Relaxed crystal structures

DySeF (P4/nmm), relaxed in HSE06+D3:
{"group": "P4/nmm", "origin": 2, "cell": {"a": 3.809, "c": 6.963}, "sites": [["Dy", "2c", 0.25, 0.25, 0.2156], ["Se", "2c", 0.25, 0.25, 0.6415], ["F", "2a", 0.75, 0.25, 0]]}

DySeF (Pnma), relaxed in HSE06+D3:
{"group": "Pnma", "cell": {"a": 9.824, "b": 4.053, "c": 6.25}, "sites": [["Dy", "4c", 0.0781, 0.25, 0.2343], ["Se", "4c", 0.1669, 0.75, 0.5339], ["F", "4c", 0.0319, 0.75, 0.092]]}

PtGeSe (Pca21), relaxed in HSE06+D3:
{"group": "Pca2_1", "cell": {"a": 5.952, "b": 6, "c": 5.925}, "sites": [["Pt", "4a", -0.0074, 0.2562, 0], ["Ge", "4a", 0.1191, 0.6244, 0.1216], ["Se", "4a", 0.1165, 0.1365, 0.388]]}

BiIrSe (P213), relaxed in HSE06+D3:
{"group": "P2_13", "cell": {"a": 6.219}, "sites": [["Bi", "4a", 0.3699, 0.3699, 0.3699], ["Ir", "4a", 0.015, 0.015, 0.015], ["Se", "4a", 0.62, 0.62, 0.62]]}

RuSeS (P213), relaxed in HSE06+D3:
{"group": "P2_13", "cell": {"a": 5.704}, "sites": [["Ru", "4a", 0.0081, 0.0081, 0.0081], ["Se", "4a", 0.3835, 0.3835, 0.3835], ["S", "4a", 0.6132, 0.6132, 0.6132]]}
